Relaxed surfaces of NiIrAs2Se2 (P21)

Miller indices refer to the conventional cell with roughly a = 5.9 Å, b = 5.9 Å, c = 5.9 Å, beta = 90.0°. A slab's termination, or an adsorbate's site, needn't be the most stable one. Unless it was free, the lattice is the bulk crystal's, which may come from another functional.

A (001) slab with H added as an adsorbate (As16HIr8Ni8Se16), relaxed in r2SCAN with the first 24 atoms held:
49
Lattice="5.8955 5.9363 0 -5.8955 5.9363 0 0 0 24.6664" pbc="T T F"
Se 2.197 2.229 5.924
Se 2.197 8.165 5.924
As 0.772 5.057 5.983
As 0.772 10.993 5.983
Ni 0.068 2.98 6.794
Ir -3.014 5.931 6.758
Ir 2.882 5.931 6.758
Ni 0.068 8.916 6.794
Se -0.658 0.726 7.168
Se -0.658 6.663 7.168
As -2.201 3.655 7.261
As -2.201 9.592 7.261
Se 0.754 3.744 8.926
As -3.628 6.674 8.91
As 2.268 6.674 8.91
Se 0.754 9.68 8.926
Ir -2.85 2.966 9.574
Ir -2.85 8.902 9.574
Ni -5.805 5.991 9.651
Ni 0.091 5.991 9.651
As -0.61 2.261 10.291
Se -2.157 5.277 10.275
Se 3.739 5.277 10.275
As -0.61 8.197 10.291
As -5.13 5.223 11.872
As 0.761 5.224 11.879
Se -3.573 8.241 11.894
Se 2.298 8.239 11.892
Ni 0.068 3.013 12.542
Ni 0.053 8.958 12.505
Ir -2.896 5.927 12.602
Ir 3.005 5.911 12.579
Se -0.603 0.754 13.244
As -2.131 3.691 13.261
Se -0.608 6.711 13.251
As -2.126 9.633 13.274
As -3.554 6.588 14.925
As 2.35 6.568 14.893
Se 0.791 3.643 14.982
Se 0.78 9.593 14.982
Ir -2.76 2.917 15.398
Ni -5.84 5.909 15.376
Ni 0.061 5.906 15.361
Ir -2.757 8.825 15.535
As -0.652 2.051 16.176
Se -2.073 5.137 16.237
As -0.628 7.972 16.197
Se 3.813 5.189 16.303
H -3.317 8.464 17

A (001) slab with H added as an adsorbate (As16HIr8Ni8Se16), relaxed in r2SCAN with the first 24 atoms held:
49
Lattice="5.8955 5.9363 0 -5.8955 5.9363 0 0 0 24.6664" pbc="T T F"
Se 2.197 2.229 5.924
Se 2.197 8.165 5.924
As 0.772 5.057 5.983
As 0.772 10.993 5.983
Ni 0.068 2.98 6.794
Ir -3.014 5.931 6.758
Ir 2.882 5.931 6.758
Ni 0.068 8.916 6.794
Se -0.658 0.726 7.168
Se -0.658 6.663 7.168
As -2.201 3.655 7.261
As -2.201 9.592 7.261
Se 0.754 3.744 8.926
As -3.628 6.674 8.91
As 2.268 6.674 8.91
Se 0.754 9.68 8.926
Ir -2.85 2.966 9.574
Ir -2.85 8.902 9.574
Ni -5.805 5.991 9.651
Ni 0.091 5.991 9.651
As -0.61 2.261 10.291
Se -2.157 5.277 10.275
Se 3.739 5.277 10.275
As -0.61 8.197 10.291
As -5.131 5.234 11.859
As 0.753 5.226 11.876
Se -3.589 8.245 11.899
Se 2.302 8.245 11.893
Ni 0.044 3.004 12.51
Ni 0.06 8.964 12.506
Ir -2.894 5.937 12.601
Ir 2.996 5.936 12.589
Se -0.605 0.772 13.202
Se -0.6 6.708 13.242
As -2.121 3.712 13.258
As -2.111 9.648 13.255
As -3.516 6.635 14.931
As 2.367 6.638 14.917
Se 0.869 3.744 15.023
Se 0.824 9.647 14.981
Ir -2.75 2.987 15.431
Ni -5.754 5.929 15.426
Ni 0.105 5.965 15.396
Ir -2.694 8.914 15.426
As -0.573 2.106 16.086
As -0.583 8.046 16.216
Se -2.025 5.208 16.269
Se 3.892 5.211 16.264
H -0.261 2.474 17.53

A (001) slab with S added as an adsorbate (As16Ir8Ni8SSe16), relaxed in r2SCAN with the first 24 atoms held:
49
Lattice="5.8955 5.9363 0 -5.8955 5.9363 0 0 0 24.6664" pbc="T T F"
Se 2.197 2.229 5.924
Se 2.197 8.165 5.924
As 0.772 5.057 5.983
As 0.772 10.993 5.983
Ni 0.068 2.98 6.794
Ir -3.014 5.931 6.758
Ir 2.882 5.931 6.758
Ni 0.068 8.916 6.794
Se -0.658 0.726 7.168
Se -0.658 6.663 7.168
As -2.201 3.655 7.261
As -2.201 9.592 7.261
Se 0.754 3.744 8.926
As -3.628 6.674 8.91
As 2.268 6.674 8.91
Se 0.754 9.68 8.926
Ir -2.85 2.966 9.574
Ir -2.85 8.902 9.574
Ni -5.805 5.991 9.651
Ni 0.091 5.991 9.651
As -0.61 2.261 10.291
Se -2.157 5.277 10.275
Se 3.739 5.277 10.275
As -0.61 8.197 10.291
As -5.14 5.229 11.857
As 0.769 5.205 11.864
Se -3.598 8.239 11.899
Se 2.305 8.238 11.889
Ni 0.052 3.012 12.492
Ir -2.908 5.931 12.612
Ir 3.002 5.926 12.582
Ni 0.059 8.953 12.563
Se -0.604 0.771 13.223
As -2.112 3.702 13.247
Se -0.589 6.657 13.262
As -2.14 9.641 13.27
As -3.589 6.631 14.924
As 2.399 6.641 14.864
Se 0.843 9.702 14.924
Se 0.788 3.704 15.033
Ir -2.735 2.976 15.408
Ni -5.841 5.965 15.389
Ni 0.12 6.024 15.454
Ir -2.817 8.935 15.468
As -0.641 8.118 16.016
As -0.631 2.098 16.251
Se -2.11 5.196 16.265
Se 3.804 5.237 16.287
S 0.423 7.055 17.522

A (001) slab with S added as an adsorbate (As16Ir8Ni8SSe16), relaxed in r2SCAN with the first 24 atoms held:
49
Lattice="5.8955 5.9363 0 -5.8955 5.9363 0 0 0 24.6664" pbc="T T F"
Se 2.197 2.229 5.924
Se 2.197 8.165 5.924
As 0.772 5.057 5.983
As 0.772 10.993 5.983
Ni 0.068 2.98 6.794
Ir -3.014 5.931 6.758
Ir 2.882 5.931 6.758
Ni 0.068 8.916 6.794
Se -0.658 0.726 7.168
Se -0.658 6.663 7.168
As -2.201 3.655 7.261
As -2.201 9.592 7.261
Se 0.754 3.744 8.926
As -3.628 6.674 8.91
As 2.268 6.674 8.91
Se 0.754 9.68 8.926
Ir -2.85 2.966 9.574
Ir -2.85 8.902 9.574
Ni -5.805 5.991 9.651
Ni 0.091 5.991 9.651
As -0.61 2.261 10.291
Se -2.157 5.277 10.275
Se 3.739 5.277 10.275
As -0.61 8.197 10.291
As -5.134 5.224 11.866
As 0.761 5.25 11.855
Se -3.559 8.245 11.896
Se 2.3 8.241 11.904
Ni 0.058 3.028 12.491
Ni 0.055 8.953 12.51
Ir -2.894 5.927 12.597
Ir 2.998 5.925 12.596
Se -0.609 0.763 13.21
Se -0.612 6.724 13.233
As -2.147 3.7 13.294
As -2.11 9.637 13.313
Se 0.769 3.747 14.681
As -3.549 6.596 14.9
As 2.38 6.64 14.937
Se 0.814 9.595 15.027
Ni -5.775 5.905 15.386
Ni 0.05 5.982 15.359
Ir -2.716 2.984 15.494
Ir -2.853 8.882 15.518
As -0.359 2.125 16.105
Se -2.062 5.219 16.3
Se 3.844 5.239 16.304
As -0.68 8.021 16.254
S 1.458 2.77 17.398
